Relaxed structures from a DFT study of the reaction O-H* + Si(nPr)Cl3 → O-SiCl3* + C3H8 (first ligand exchange) on α-cristobalite SiO2(101) with 4.9 single silanols per nm²

They can include metastable forms and reference structures, such as a clean host or a free molecule. Learned potentials proposed many of the starting structures, and made any amorphous part.

A slab (C3Cl3H23O64Si33), relaxed in r2SCAN+rVV10 with the first 40 atoms held:
126
Lattice="12.8567 0 0 -2.0524 12.6918 0 0 0 25" pbc="T T F"
H 7.08 2.814 6
H 3.353 5.987 6
H -0.375 9.16 6
H 8.755 12.333 6
H 1.73 0.184 6.474
H 10.859 3.357 6.474
H 7.132 6.53 6.474
H 3.405 9.703 6.474
O 5.86 1.102 7.332
O 2.133 4.275 7.332
O 11.262 7.448 7.332
O 7.535 10.621 7.332
Si 6.589 2.542 7.355
Si 2.862 5.715 7.355
Si -0.866 8.888 7.355
Si 8.264 12.061 7.355
Si 2.254 0.295 7.843
O 9.267 0.518 7.774
Si 11.383 3.467 7.843
O 5.539 3.691 7.774
Si 7.656 6.64 7.843
O 1.812 6.864 7.774
Si 3.929 9.813 7.843
O 10.941 10.037 7.774
O 0 2.816 7.898
O 9.129 5.989 7.898
O 5.402 9.162 7.898
O 1.675 12.335 7.898
Si 5.232 0.017 8.345
O 2.383 1.84 8.29
Si 1.505 3.19 8.345
O 11.512 5.013 8.29
Si 10.634 6.363 8.345
O 7.785 8.186 8.29
Si 6.907 9.536 8.345
O 4.058 11.358 8.29
O 7.806 2.577 8.414
O 4.078 5.75 8.414
O 0.351 8.923 8.414
O 9.481 12.096 8.414
Si 10.774 11.238 8.85
Si 9.107 1.72 8.852
O 10.408 2.676 8.863
Si 5.378 4.892 8.855
O 6.68 5.847 8.864
Si 1.649 8.067 8.856
O 2.955 9.018 8.865
O -0.773 12.186 8.866
O 5.27 0.629 9.835
O 1.543 3.826 9.825
O 10.669 7.004 9.823
O 6.917 10.171 9.827
O 10.522 10.672 10.341
O 8.928 1.153 10.352
O 5.185 4.324 10.356
O 1.446 7.528 10.37
O 0.13 2.102 11.214
O 9.214 5.321 11.214
Si 4.623 0.361 11.286
Si 0.884 3.536 11.262
Si 10.001 6.735 11.26
O 5.502 8.489 11.261
Si 6.271 9.918 11.28
O 1.789 11.63 11.257
O 3.588 1.56 11.607
O -0.163 4.718 11.601
O 8.98 7.932 11.609
O 5.249 11.113 11.641
Si 9.411 1.361 11.884
Si 5.663 4.508 11.894
Si 1.912 7.685 11.913
Si 11.041 10.833 11.863
O -0.343 10.189 11.983
O 10.885 0.748 12.119
O 7.145 3.917 12.117
O 3.398 7.102 12.124
O 9.532 2.926 12.271
O 5.754 6.069 12.304
O -1.67 12.385 12.291
O 5.773 0.382 12.418
Si 12.436 1.092 12.366
O 2.043 3.559 12.39
Si 8.689 4.297 12.363
O 11.166 6.733 12.385
Si 4.945 7.462 12.39
O 1.987 9.229 12.401
O 7.449 9.932 12.387
Si 1.164 10.622 12.359
Si 3.361 2.687 12.748
Si -0.388 5.845 12.743
O 8.361 0.589 12.829
O 4.63 3.686 12.83
O 0.898 6.823 12.837
Si 8.749 9.052 12.758
O 10.032 10.036 12.844
Si 5.068 12.248 12.794
O -0.193 1.813 13.814
O 8.9 5.009 13.816
O 1.285 11.45 13.755
O 5.108 8.152 13.858
H 0.708 1.765 14.162
O 3.023 1.95 14.162
H -0.46 4.183 14.238
H 9.792 4.947 14.183
O -0.736 5.105 14.155
H 6.011 8.239 14.193
O 8.4 8.326 14.171
H 3.362 1.05 14.257
H 3.125 5.588 14.325
H 8.706 7.421 14.294
H 4.589 10.692 14.316
O 4.957 11.578 14.26
H 1.057 11.026 14.59
H 2.559 7.969 15.045
Cl -0.574 8.767 15.28
C 3.117 5.34 15.389
H 2.942 4.267 15.486
H 1.071 5.937 15.664
H 4.112 5.555 15.786
C 2.046 6.142 16.115
C 2.334 7.648 16.07
H 3.223 7.893 16.662
Si 0.941 8.695 16.659
Cl 1.574 10.639 16.912
H 1.978 5.824 17.159
Cl 0.174 8.049 18.429

A slab (C3Cl3H23O64Si33), relaxed in r2SCAN+rVV10 with the first 40 atoms held:
126
Lattice="12.8567 0 0 -2.0524 12.6918 0 0 0 25" pbc="T T F"
H 7.08 2.814 6
H 3.353 5.987 6
H -0.375 9.16 6
H 8.755 12.333 6
H 1.73 0.184 6.474
H 10.859 3.357 6.474
H 7.132 6.53 6.474
H 3.405 9.703 6.474
O 5.86 1.102 7.332
O 2.133 4.275 7.332
O 11.262 7.448 7.332
O 7.535 10.621 7.332
Si 6.589 2.542 7.355
Si 2.862 5.715 7.355
Si -0.866 8.888 7.355
Si 8.264 12.061 7.355
Si 2.254 0.295 7.843
O 9.267 0.518 7.774
Si 11.383 3.467 7.843
O 5.539 3.691 7.774
Si 7.656 6.64 7.843
O 1.812 6.864 7.774
Si 3.929 9.813 7.843
O 10.941 10.037 7.774
O 0 2.816 7.898
O 9.129 5.989 7.898
O 5.402 9.162 7.898
O 1.675 12.335 7.898
Si 5.232 0.017 8.345
O 2.383 1.84 8.29
Si 1.505 3.19 8.345
O 11.512 5.013 8.29
Si 10.634 6.363 8.345
O 7.785 8.186 8.29
Si 6.907 9.536 8.345
O 4.058 11.358 8.29
O 7.806 2.577 8.414
O 4.078 5.75 8.414
O 0.351 8.923 8.414
O 9.481 12.096 8.414
Si 9.107 1.72 8.85
O 10.407 2.677 8.864
Si 5.38 4.894 8.853
O 6.681 5.85 8.862
Si 1.65 8.064 8.852
O 2.952 9.021 8.863
Si 10.779 11.237 8.854
O -0.775 12.193 8.864
O 5.219 0.645 9.837
O 1.517 3.835 9.819
O 10.647 7.004 9.824
O 6.94 10.181 9.819
O 8.922 1.146 10.35
O 1.46 7.476 10.345
O 5.209 4.332 10.358
O 10.58 10.662 10.35
O 0.043 2.178 11.234
O 5.443 8.534 11.214
Si 6.241 9.943 11.246
Si 4.558 0.432 11.294
Si 0.828 3.596 11.252
O 9.185 5.354 11.252
Si 9.97 6.772 11.265
O 1.703 11.717 11.3
O 5.226 11.16 11.55
O 3.571 1.661 11.646
O -0.192 4.808 11.573
O 8.952 7.982 11.593
Si 9.382 1.361 11.887
Si 5.663 4.565 11.896
Si 1.922 7.701 11.882
Si 11.044 10.874 11.889
O 3.397 7.101 12.144
O -0.351 10.248 12.143
O 10.851 0.759 12.163
O 7.125 3.948 12.187
O 2.033 9.269 12.234
O 9.487 2.925 12.27
O 5.787 6.134 12.26
O -1.688 12.442 12.253
O 5.735 0.431 12.41
Si 12.404 1.134 12.38
O 1.98 3.625 12.382
Si 8.678 4.315 12.397
O 11.129 6.795 12.394
Si 4.939 7.502 12.366
O 7.385 9.959 12.39
Si 1.191 10.638 12.406
Si -0.407 5.922 12.732
Si 8.712 9.101 12.743
Si 5.005 12.25 12.728
O 8.319 0.571 12.82
Si 3.32 2.807 12.77
O 4.587 3.807 12.83
O 0.869 6.91 12.825
O 9.975 10.105 12.833
O -0.202 1.82 13.838
O 5.169 8.216 13.817
O 8.942 4.988 13.86
O 1.375 11.242 13.898
O -0.763 5.184 14.141
O 4.729 11.485 14.137
H 0.7 1.757 14.184
O 2.95 2.181 14.217
H 9.867 4.983 14.151
H 6.07 8.162 14.166
O 8.357 8.375 14.157
H 4.986 10.556 14.195
H 2.277 11.329 14.23
H -0.36 4.324 14.307
H 8.741 7.508 14.327
H 9.983 0.066 14.799
H 3.632 1.775 14.765
H 8.116 1.877 14.888
C 10.113 0.229 15.87
Cl 5.928 4.172 15.872
H 10.862 1.014 15.994
C 8.24 1.936 15.975
H 8.938 2.762 16.16
Cl 5.205 0.968 16.29
H 8.461 12.003 16.303
H 6.006 12.513 16.361
C 8.792 0.615 16.525
Si 6.613 2.432 16.677
H 8.926 0.701 17.608
Cl 6.702 2.637 18.703

A slab (C3Cl3H23O64Si33), relaxed in r2SCAN+rVV10 with the first 40 atoms held:
126
Lattice="12.8567 0 0 -2.0524 12.6918 0 0 0 25" pbc="T T F"
H 7.08 2.814 6
H 3.353 5.987 6
H -0.375 9.16 6
H 8.755 12.333 6
H 1.73 0.184 6.474
H 10.859 3.357 6.474
H 7.132 6.53 6.474
H 3.405 9.703 6.474
O 5.86 1.102 7.332
O 2.133 4.275 7.332
O 11.262 7.448 7.332
O 7.535 10.621 7.332
Si 6.589 2.542 7.355
Si 2.862 5.715 7.355
Si -0.866 8.888 7.355
Si 8.264 12.061 7.355
Si 2.254 0.295 7.843
O 9.267 0.518 7.774
Si 11.383 3.467 7.843
O 5.539 3.691 7.774
Si 7.656 6.64 7.843
O 1.812 6.864 7.774
Si 3.929 9.813 7.843
O 10.941 10.037 7.774
O 0 2.816 7.898
O 9.129 5.989 7.898
O 5.402 9.162 7.898
O 1.675 12.335 7.898
Si 5.232 0.017 8.345
O 2.383 1.84 8.29
Si 1.505 3.19 8.345
O 11.512 5.013 8.29
Si 10.634 6.363 8.345
O 7.785 8.186 8.29
Si 6.907 9.536 8.345
O 4.058 11.358 8.29
O 7.806 2.577 8.414
O 4.078 5.75 8.414
O 0.351 8.923 8.414
O 9.481 12.096 8.414
Si 9.107 1.72 8.851
O 10.408 2.676 8.863
Si 5.378 4.892 8.854
O 6.68 5.847 8.864
Si 1.651 8.067 8.856
O 2.954 9.019 8.864
Si 10.775 11.238 8.851
O -0.773 12.187 8.866
O 5.253 0.621 9.841
O 1.542 3.827 9.823
O 10.663 7.006 9.821
O 6.922 10.182 9.821
O 10.53 10.672 10.344
O 8.925 1.153 10.351
O 5.186 4.321 10.354
O 1.46 7.522 10.369
O 0.125 2.106 11.214
O 9.204 5.327 11.217
O 5.48 8.504 11.224
Si 4.61 0.371 11.299
Si 0.873 3.543 11.257
Si 9.991 6.742 11.257
Si 6.26 9.928 11.266
O 1.753 11.653 11.287
O 3.596 1.588 11.626
O -0.18 4.723 11.583
O 8.97 7.94 11.602
O 5.241 11.123 11.625
Si 9.405 1.364 11.884
Si 5.661 4.524 11.89
Si 1.914 7.683 11.916
Si 11.039 10.837 11.871
O -0.349 10.192 12.011
O 10.879 0.753 12.121
O 7.137 3.921 12.131
O 3.403 7.106 12.152
O 9.524 2.93 12.267
O 5.77 6.09 12.273
O -1.677 12.391 12.294
O 5.768 0.387 12.425
Si 12.43 1.098 12.367
O 2.028 3.578 12.389
Si 8.683 4.302 12.367
O 11.158 6.746 12.38
Si 4.955 7.478 12.369
O 1.989 9.228 12.395
O 7.429 9.933 12.382
Si 1.161 10.62 12.387
Si -0.401 5.846 12.729
O 8.353 0.592 12.826
Si 3.353 2.722 12.756
O 4.612 3.736 12.838
O 0.892 6.815 12.825
Si 8.735 9.06 12.751
O 10.014 10.045 12.842
Si 5.061 12.246 12.789
O -0.201 1.825 13.813
O 8.902 5.011 13.82
O 5.168 8.18 13.826
O 1.281 11.401 13.808
O -0.77 5.097 14.131
H 6.08 8.227 14.147
H 0.698 1.772 14.166
O 3.009 2.017 14.184
H -0.492 4.175 14.215
H 9.803 4.96 14.17
O 8.372 8.33 14.161
O 4.937 11.56 14.246
H 3.394 1.147 14.343
H 8.699 7.433 14.294
H 4.751 10.618 14.292
H 1.444 10.889 14.609
H 3.088 7.316 14.902
H 2.95 4.953 15.073
H 1.312 5.513 15.326
Cl -0.004 8.421 15.626
C 2.306 5.49 15.777
C 2.846 6.92 15.894
H 3.792 6.94 16.448
Cl 2.753 10.031 16.428
Si 1.771 8.225 16.627
H 1.957 3.696 16.932
C 2.263 4.731 17.096
H 3.247 4.713 17.571
H 1.563 5.18 17.801
Cl 1.355 7.99 18.607

A slab (C3Cl3H23O64Si33), relaxed in r2SCAN+rVV10 with the first 40 atoms held:
126
Lattice="12.8567 0 0 -2.0524 12.6918 0 0 0 25" pbc="T T F"
H 7.08 2.814 6
H 3.353 5.987 6
H -0.375 9.16 6
H 8.755 12.333 6
H 1.73 0.184 6.474
H 10.859 3.357 6.474
H 7.132 6.53 6.474
H 3.405 9.703 6.474
O 5.86 1.102 7.332
O 2.133 4.275 7.332
O 11.262 7.448 7.332
O 7.535 10.621 7.332
Si 6.589 2.542 7.355
Si 2.862 5.715 7.355
Si -0.866 8.888 7.355
Si 8.264 12.061 7.355
Si 2.254 0.294 7.843
O 9.266 0.518 7.774
Si 11.383 3.467 7.843
O 5.539 3.691 7.774
Si 7.656 6.64 7.843
O 1.812 6.864 7.774
Si 3.929 9.813 7.843
O 10.942 10.037 7.774
O 0 2.816 7.898
O 9.129 5.989 7.898
O 5.402 9.162 7.898
O 1.675 12.335 7.898
Si 5.232 0.017 8.345
O 2.383 1.84 8.29
Si 1.505 3.19 8.345
O 11.512 5.013 8.29
Si 10.634 6.363 8.345
O 7.785 8.186 8.29
Si 6.907 9.536 8.345
O 4.058 11.358 8.29
O 7.806 2.577 8.414
O 4.078 5.75 8.414
O 0.351 8.923 8.414
O 9.48 12.096 8.414
Si 9.106 1.719 8.852
O 10.408 2.676 8.864
Si 5.378 4.89 8.852
O 6.678 5.848 8.864
Si 1.65 8.066 8.853
O 2.954 9.019 8.864
Si 10.779 11.238 8.853
O -0.774 12.193 8.864
O 5.25 0.654 9.825
O 1.531 3.834 9.823
O 10.655 7.006 9.824
O 6.913 10.178 9.827
O 5.19 4.293 10.341
O 8.925 1.147 10.352
O 1.45 7.504 10.355
O 10.58 10.668 10.351
O 0.082 2.168 11.238
O 9.186 5.355 11.237
Si 4.583 0.411 11.268
Si 0.862 3.587 11.264
Si 9.981 6.766 11.265
O 5.464 8.533 11.259
Si 6.25 9.95 11.278
O 1.752 11.682 11.254
O 3.561 1.619 11.597
O -0.158 4.794 11.597
O 8.972 7.979 11.602
O 5.248 11.164 11.631
Si 9.405 1.369 11.883
Si 5.665 4.514 11.874
Si 1.928 7.701 11.889
Si 11.064 10.873 11.884
O 10.873 0.756 12.138
O 7.137 3.91 12.133
O 3.398 7.08 12.118
O -0.321 10.254 12.108
O 9.527 2.938 12.246
O 5.78 6.085 12.215
O 2.051 9.26 12.295
O -1.665 12.437 12.264
O 5.743 0.447 12.393
Si 12.421 1.128 12.378
O 2.02 3.611 12.394
Si 8.68 4.305 12.371
O 11.141 6.774 12.394
Si 4.946 7.458 12.363
O 7.421 9.964 12.396
Si 1.218 10.642 12.385
Si 3.34 2.742 12.746
Si -0.392 5.913 12.746
O 8.351 0.599 12.836
O 4.614 3.736 12.829
O 0.876 6.913 12.837
Si 8.74 9.1 12.751
O 10.014 10.093 12.838
Si 5.021 12.301 12.77
O -0.207 1.817 13.838
O 8.9 4.984 13.837
O 5.133 8.078 13.85
O 1.392 11.335 13.847
H 0.696 1.768 14.182
O 2.994 2.022 14.165
H 9.801 4.935 14.184
O -0.735 5.186 14.164
H 6.034 8.165 14.189
O 8.388 8.386 14.171
O 4.662 11.653 14.21
H 3.383 1.156 14.331
H -0.359 4.312 14.316
H 8.766 7.518 14.347
H 2.236 11.218 14.301
H 2.942 5.76 14.431
H 5.274 11.077 14.679
H 2.979 8.255 15.152
C 2.857 5.5 15.489
H 3.298 4.512 15.632
H 1.792 5.436 15.727
H 4.607 6.591 16.104
C 2.919 7.931 16.197
C 3.546 6.542 16.362
H 1.855 7.911 16.464
Cl 5.665 9.575 16.715
Cl 2.704 11.026 16.991
Si 3.694 9.251 17.221
H 3.49 6.239 17.412
Cl 3.67 8.766 19.201

A slab (Cl3H15O64Si33), relaxed in r2SCAN+rVV10 with the first 40 atoms held:
115
Lattice="12.8567 0 0 -2.0524 12.6918 0 0 0 25" pbc="T T F"
H 7.08 2.814 6
H 3.353 5.987 6
H -0.375 9.16 6
H 8.755 12.333 6
H 1.73 0.184 6.474
H 10.859 3.357 6.474
H 7.132 6.53 6.474
H 3.405 9.703 6.474
O 5.86 1.102 7.332
O 2.133 4.275 7.332
O 11.262 7.448 7.332
O 7.535 10.621 7.332
Si 6.589 2.542 7.355
Si 2.862 5.715 7.355
Si -0.866 8.888 7.355
Si 8.264 12.061 7.355
Si 2.254 0.295 7.843
O 9.267 0.518 7.774
Si 11.383 3.467 7.843
O 5.539 3.691 7.774
Si 7.656 6.64 7.843
O 1.812 6.864 7.774
Si 3.929 9.813 7.843
O 10.941 10.037 7.774
O 0 2.816 7.898
O 9.129 5.989 7.898
O 5.402 9.162 7.898
O 1.675 12.335 7.898
Si 5.232 0.017 8.345
O 2.383 1.84 8.29
Si 1.505 3.19 8.345
O 11.512 5.013 8.29
Si 10.634 6.363 8.345
O 7.785 8.186 8.29
Si 6.907 9.536 8.345
O 4.058 11.358 8.29
O 7.806 2.577 8.414
O 4.078 5.75 8.414
O 0.351 8.923 8.414
O 9.481 12.096 8.414
Si 10.775 11.238 8.848
Si 9.107 1.719 8.853
O 10.408 2.676 8.863
Si 5.379 4.893 8.853
O 6.681 5.848 8.863
Si 1.65 8.064 8.852
O 2.95 9.022 8.864
O -0.773 12.187 8.866
O 5.246 0.638 9.839
O 1.527 3.827 9.825
O 10.665 7.01 9.82
O 6.929 10.181 9.821
O 1.462 7.477 10.346
O 10.534 10.664 10.338
O 8.93 1.147 10.352
O 5.197 4.326 10.356
O 0.113 2.136 11.249
O 9.224 5.328 11.221
O 5.469 8.518 11.226
Si 4.612 0.414 11.305
Si 0.87 3.568 11.27
Si 9.997 6.75 11.26
Si 6.262 9.932 11.263
O 1.735 11.706 11.287
O -0.162 4.764 11.611
O 8.968 7.945 11.6
O 5.248 11.137 11.61
O 3.613 1.633 11.658
Si 9.412 1.355 11.886
Si 5.688 4.546 11.885
Si 1.938 7.677 11.881
Si 11.04 10.839 11.863
O -0.346 10.187 12.009
O 10.885 0.74 12.125
O 7.156 3.929 12.126
O 3.415 7.085 12.128
O 9.535 2.921 12.262
O 5.806 6.113 12.258
O 2.04 9.249 12.252
Si 1.175 10.602 12.317
O -1.659 12.394 12.269
O 5.771 0.399 12.427
Si 12.435 1.095 12.381
O 2.035 3.61 12.389
Si 8.705 4.298 12.368
O 11.158 6.77 12.386
Si 4.959 7.481 12.368
O 7.426 9.935 12.385
Si -0.385 5.898 12.748
Si 8.737 9.064 12.75
O 8.357 0.586 12.831
Si 3.368 2.781 12.777
O 4.639 3.777 12.846
O 0.892 6.889 12.831
O 10.015 10.055 12.836
Si 5.059 12.246 12.784
O -0.198 1.77 13.846
O 8.928 4.997 13.825
O 5.158 8.179 13.828
O 1.317 11.251 13.805
H 0.699 1.718 14.204
O 2.995 2.139 14.221
H 9.826 4.941 14.179
O -0.742 5.195 14.172
H 6.06 8.174 14.178
O 8.39 8.342 14.166
O 4.883 11.536 14.224
H 8.739 7.456 14.311
H 4.852 10.574 14.258
H -0.336 4.344 14.366
H 3.613 1.557 14.675
Si 1.272 10.903 15.368
Cl 2.371 9.255 15.771
Cl -0.648 10.608 15.932
Cl 2.04 12.49 16.38

A slab (Cl3H15O64Si33), relaxed in r2SCAN+rVV10 with the first 40 atoms held:
115
Lattice="12.8567 0 0 -2.0524 12.6918 0 0 0 25" pbc="T T F"
H 7.08 2.814 6
H 3.353 5.987 6
H -0.375 9.16 6
H 8.755 12.333 6
H 1.73 0.184 6.474
H 10.859 3.357 6.474
H 7.132 6.53 6.474
H 3.405 9.703 6.474
O 5.86 1.102 7.332
O 2.133 4.275 7.332
O 11.262 7.448 7.332
O 7.535 10.621 7.332
Si 6.589 2.542 7.355
Si 2.862 5.715 7.355
Si -0.866 8.888 7.355
Si 8.264 12.061 7.355
Si 2.254 0.295 7.843
O 9.267 0.518 7.774
Si 11.383 3.467 7.843
O 5.539 3.691 7.774
Si 7.656 6.64 7.843
O 1.812 6.864 7.774
Si 3.929 9.813 7.843
O 10.941 10.037 7.774
O 0 2.816 7.898
O 9.129 5.989 7.898
O 5.402 9.162 7.898
O 1.675 12.335 7.898
Si 5.232 0.017 8.345
O 2.383 1.84 8.29
Si 1.505 3.19 8.345
O 11.512 5.013 8.29
Si 10.634 6.363 8.345
O 7.785 8.186 8.29
Si 6.907 9.536 8.345
O 4.058 11.358 8.29
O 7.806 2.577 8.414
O 4.078 5.75 8.414
O 0.351 8.923 8.414
O 9.481 12.096 8.414
Si 10.775 11.238 8.848
Si 9.107 1.72 8.852
O 10.408 2.676 8.863
Si 5.379 4.893 8.853
O 6.681 5.848 8.863
Si 1.65 8.064 8.852
O 2.951 9.021 8.865
O -0.773 12.187 8.866
O 5.246 0.636 9.84
O 1.528 3.822 9.827
O 10.668 7.009 9.82
O 6.934 10.178 9.822
O 8.922 1.148 10.35
O 10.535 10.661 10.337
O 5.197 4.329 10.357
O 1.456 7.489 10.351
O 0.108 2.129 11.249
O 9.232 5.321 11.218
O 5.477 8.508 11.223
Si 4.613 0.4 11.305
Si 0.872 3.557 11.272
Si 10.002 6.745 11.26
Si 6.266 9.924 11.263
O 1.745 11.685 11.274
O -0.158 4.754 11.614
O 8.971 7.937 11.601
O 5.251 11.128 11.606
O 3.609 1.613 11.665
Si 9.409 1.35 11.883
Si 5.689 4.542 11.887
Si 1.935 7.676 11.887
Si 11.038 10.834 11.863
O -0.347 10.183 12.012
O 10.881 0.729 12.11
O 7.16 3.929 12.123
O 3.414 7.083 12.115
O 9.537 2.915 12.266
O 5.801 6.106 12.272
O 2.035 9.243 12.282
Si 1.174 10.601 12.321
O -1.662 12.39 12.27
O 5.771 0.383 12.429
Si 12.427 1.087 12.377
O 2.037 3.59 12.392
Si 8.709 4.294 12.366
O 11.163 6.763 12.386
Si 4.955 7.478 12.367
O 7.428 9.927 12.387
O 8.355 0.581 12.829
Si 3.372 2.766 12.781
O 4.645 3.761 12.843
Si -0.383 5.888 12.75
O 0.896 6.876 12.834
Si 8.738 9.055 12.752
O 10.014 10.047 12.836
Si 5.063 12.234 12.782
O -0.22 1.764 13.844
O 8.931 4.998 13.821
O 5.14 8.186 13.824
O 1.311 11.282 13.792
H 0.65 1.648 14.247
O 3.016 2.133 14.233
H 9.829 4.942 14.175
O -0.742 5.183 14.173
H 6.035 8.171 14.19
O 8.393 8.329 14.166
H 4.865 10.555 14.244
O 4.905 11.518 14.221
H 8.73 7.436 14.301
H -0.342 4.327 14.36
H 3.677 1.63 14.721
Si 1.047 11.136 15.362
Cl -0.907 11.5 15.754
Cl 1.546 9.283 15.996
Cl 2.188 12.514 16.326

A slab (Cl3H15O64Si33), relaxed in r2SCAN+rVV10 with the first 40 atoms held:
115
Lattice="12.8567 0 0 -2.0524 12.6918 0 0 0 25" pbc="T T F"
H 7.08 2.814 6
H 3.353 5.987 6
H -0.375 9.16 6
H 8.755 12.333 6
H 1.73 0.184 6.474
H 10.859 3.357 6.474
H 7.132 6.53 6.474
H 3.405 9.703 6.474
O 5.86 1.102 7.332
O 2.133 4.275 7.332
O 11.262 7.448 7.332
O 7.535 10.621 7.332
Si 6.589 2.542 7.355
Si 2.862 5.715 7.355
Si -0.866 8.888 7.355
Si 8.264 12.061 7.355
Si 2.254 0.295 7.843
O 9.267 0.518 7.774
Si 11.383 3.467 7.843
O 5.539 3.691 7.774
Si 7.656 6.64 7.843
O 1.812 6.864 7.774
Si 3.929 9.813 7.843
O 10.941 10.037 7.774
O 0 2.816 7.898
O 9.129 5.989 7.898
O 5.402 9.162 7.898
O 1.675 12.335 7.898
Si 5.232 0.017 8.345
O 2.383 1.84 8.29
Si 1.505 3.19 8.345
O 11.512 5.013 8.29
Si 10.634 6.363 8.345
O 7.785 8.186 8.29
Si 6.907 9.536 8.345
O 4.058 11.358 8.29
O 7.806 2.577 8.414
O 4.078 5.75 8.414
O 0.351 8.923 8.414
O 9.481 12.096 8.414
Si 9.108 1.721 8.85
O 10.409 2.677 8.863
Si 5.377 4.891 8.854
O 6.679 5.848 8.864
Si 1.65 8.066 8.856
O 2.953 9.02 8.864
Si 10.777 11.238 8.851
O -0.773 12.189 8.865
O 5.256 0.64 9.832
O 1.534 3.833 9.823
O 10.669 7.011 9.818
O 6.914 10.159 9.834
O 5.189 4.305 10.348
O 10.543 10.67 10.343
O 8.933 1.155 10.353
O 1.45 7.515 10.363
O 0.11 2.145 11.235
O 9.181 5.357 11.209
Si 4.59 0.399 11.276
Si 0.87 3.575 11.265
Si 9.983 6.765 11.251
O 5.459 8.532 11.302
Si 6.265 9.934 11.292
O 1.743 11.68 11.265
O 3.575 1.611 11.601
O -0.163 4.769 11.6
O 8.973 7.977 11.579
O 5.273 11.169 11.62
Si 9.424 1.392 11.878
Si 5.663 4.521 11.883
Si 1.92 7.693 11.905
Si 11.051 10.853 11.869
O -0.335 10.213 12.028
O 10.885 0.767 12.139
O 7.14 3.917 12.128
O 3.39 7.076 12.123
O 9.54 2.959 12.246
O 5.772 6.088 12.245
O 2.026 9.251 12.335
O -1.663 12.413 12.267
O 5.754 0.423 12.402
Si 12.439 1.114 12.377
O 2.031 3.605 12.392
Si 8.681 4.322 12.357
O 11.136 6.759 12.385
Si 4.931 7.458 12.406
O 7.435 9.95 12.408
Si 1.185 10.628 12.368
Si 3.348 2.734 12.749
Si -0.402 5.893 12.745
Si 5.059 12.311 12.739
O 8.359 0.634 12.831
O 4.62 3.728 12.835
O 0.867 6.89 12.837
Si 8.751 9.074 12.755
O 10.02 10.074 12.842
O -0.184 1.804 13.836
O 8.904 5.026 13.812
O 1.331 11.38 13.807
O 5.086 8.07 13.897
H 0.721 1.765 14.175
O 3 2.001 14.162
H 9.804 4.973 14.165
O -0.76 5.169 14.159
H 8.71 7.393 14.234
H 5.977 8.199 14.244
O 8.444 8.317 14.159
O 4.861 11.591 14.173
H 3.36 1.116 14.297
H -0.395 4.291 14.314
H 1.72 10.889 14.54
Si 4.904 11.288 15.733
Cl 3.277 10.159 16.229
Cl 6.578 10.264 16.21
Cl 6.881 0.326 16.782

A slab (Cl3H15O64Si33), relaxed in r2SCAN+rVV10 with the first 40 atoms held:
115
Lattice="12.8567 0 0 -2.0524 12.6918 0 0 0 25" pbc="T T F"
H 7.08 2.814 6
H 3.353 5.987 6
H -0.375 9.16 6
H 8.755 12.333 6
H 1.73 0.184 6.474
H 10.859 3.357 6.474
H 7.132 6.53 6.474
H 3.405 9.703 6.474
O 5.86 1.102 7.332
O 2.133 4.275 7.332
O 11.262 7.448 7.332
O 7.535 10.621 7.332
Si 6.589 2.542 7.355
Si 2.862 5.715 7.355
Si -0.866 8.888 7.355
Si 8.264 12.061 7.355
Si 2.254 0.294 7.843
O 9.266 0.518 7.774
Si 11.383 3.467 7.843
O 5.539 3.691 7.774
Si 7.656 6.64 7.843
O 1.812 6.864 7.774
Si 3.929 9.813 7.843
O 10.942 10.037 7.774
O 0 2.816 7.898
O 9.129 5.989 7.898
O 5.402 9.162 7.898
O 1.675 12.335 7.898
Si 5.232 0.017 8.345
O 2.383 1.84 8.29
Si 1.505 3.19 8.345
O 11.512 5.013 8.29
Si 10.634 6.363 8.345
O 7.785 8.186 8.29
Si 6.907 9.536 8.345
O 4.058 11.358 8.29
O 7.806 2.577 8.414
O 4.078 5.75 8.414
O 0.351 8.923 8.414
O 9.48 12.096 8.414
Si 10.775 11.238 8.849
Si 9.107 1.719 8.854
O 10.408 2.676 8.863
Si 5.379 4.893 8.854
O 6.68 5.848 8.863
Si 1.651 8.064 8.852
O 2.951 9.023 8.865
O -0.773 12.187 8.866
O 5.247 0.639 9.838
O 1.523 3.829 9.825
O 10.665 7.011 9.82
O 6.929 10.184 9.82
O 1.466 7.48 10.348
O 10.534 10.661 10.337
O 8.932 1.146 10.352
O 5.196 4.327 10.357
O 9.221 5.333 11.223
O 5.471 8.521 11.226
Si 4.609 0.418 11.303
O 0.108 2.143 11.258
Si 0.867 3.574 11.272
Si 9.995 6.755 11.259
Si 6.261 9.936 11.262
O 1.729 11.712 11.285
O -0.16 4.773 11.615
O 8.967 7.95 11.598
O 5.246 11.14 11.607
O 3.612 1.639 11.652
Si 9.412 1.356 11.887
Si 5.687 4.547 11.886
Si 1.941 7.684 11.882
Si 11.039 10.84 11.862
O -0.347 10.188 12.013
O 10.884 0.743 12.134
O 7.155 3.93 12.128
O 3.417 7.093 12.136
O 2.042 9.257 12.25
O 9.534 2.923 12.259
O 5.804 6.113 12.258
Si 1.174 10.608 12.318
O -1.66 12.396 12.262
O 5.767 0.402 12.426
Si 12.434 1.097 12.386
O 2.036 3.618 12.387
Si 8.704 4.3 12.369
O 11.156 6.776 12.386
Si 4.962 7.485 12.371
O 7.426 9.943 12.382
Si -0.386 5.909 12.75
Si 8.734 9.069 12.748
O 8.353 0.588 12.83
Si 3.366 2.784 12.774
O 4.639 3.776 12.848
O 0.892 6.899 12.831
O 10.013 10.057 12.836
Si 5.056 12.248 12.782
O 8.927 4.997 13.826
O 5.172 8.183 13.829
O 1.319 11.259 13.805
O -0.192 1.759 13.855
H 0.71 1.72 14.201
O 2.988 2.139 14.216
H 9.826 4.943 14.179
O -0.746 5.215 14.177
H 6.078 8.18 14.17
O 8.376 8.347 14.161
O 4.876 11.538 14.221
H 8.733 7.465 14.316
H 4.865 10.575 14.259
H -0.306 4.389 14.403
H 3.604 1.555 14.672
Si 1.296 10.921 15.37
Cl 2.424 9.293 15.773
Cl -0.613 10.601 15.959
Cl 2.048 12.526 16.366
